Relaxed crystal structures

YIrO3 (Pnma), relaxed in HSE06:
{"group": "Pnma", "cell": {"a": 5.783, "b": 7.579, "c": 5.221}, "sites": [["Y", "4c", 0.0836, 0.25, 0.9685], ["Ir", "4b", 0, 0, 0.5], ["O", "4c", 0.4436, 0.25, 0.137], ["O", "8d", 0.3104, 0.0619, 0.6748]]}

Y7IrO12 (R-3), relaxed in HSE06:
{"group": "R-3", "cell": {"a": 9.692, "c": 10.427}, "sites": [["Y", "18f", 0.0425, 0.2642, 0.1929], ["Ir", "3a", 0, 0, 0], ["Y", "3b", 0, 0, 0.5], ["O", "18f", 0.0323, 0.2207, 0.401], ["O", "18f", 0.1874, 0.1583, 0.1163]]}

YIrO3 (R-3), relaxed in HSE06:
{"group": "R-3", "cell": {"a": 5.558, "c": 14.02}, "sites": [["Y", "6c", 0, 0, 0.3634], ["Ir", "6c", 0, 0, 0.1587], ["O", "18f", 0.3099, 0.015, 0.2424]]}

Y3IrO6 (P21/c), relaxed in HSE06:
{"group": "P2_1/n", "cell": {"a": 5.506, "b": 5.805, "c": 7.909, "beta": 92.83}, "sites": [["Y", "4e", 0.9733, 0.0672, 0.2554], ["Ir", "2b", 0.5, 0, 0], ["Y", "2c", 0, 0.5, 0], ["O", "4e", 0.1458, 0.431, 0.2653], ["O", "4e", 0.6756, 0.3043, 0.0657], ["O", "4e", 0.6978, 0.3095, 0.4259]]}

Y13Ir3O24 (R-3), relaxed in HSE06:
{"group": "R-3", "cell": {"a": 9.58, "c": 20.931}, "sites": [["Ir", "3a", 0, 0, 0], ["Y", "3b", 0, 0, 0.5], ["Ir", "6c", 0, 0, 0.2534], ["Y", "18f", 0.042, 0.2588, 0.1522], ["Y", "18f", 0.044, 0.2716, 0.6523], ["O", "18f", 0.0299, 0.2055, 0.0486], ["O", "18f", 0.033, 0.2243, 0.549], ["O", "18f", 0.1904, 0.1605, 0.1957], ["O", "18f", 0.1865, 0.1584, 0.6883]]}
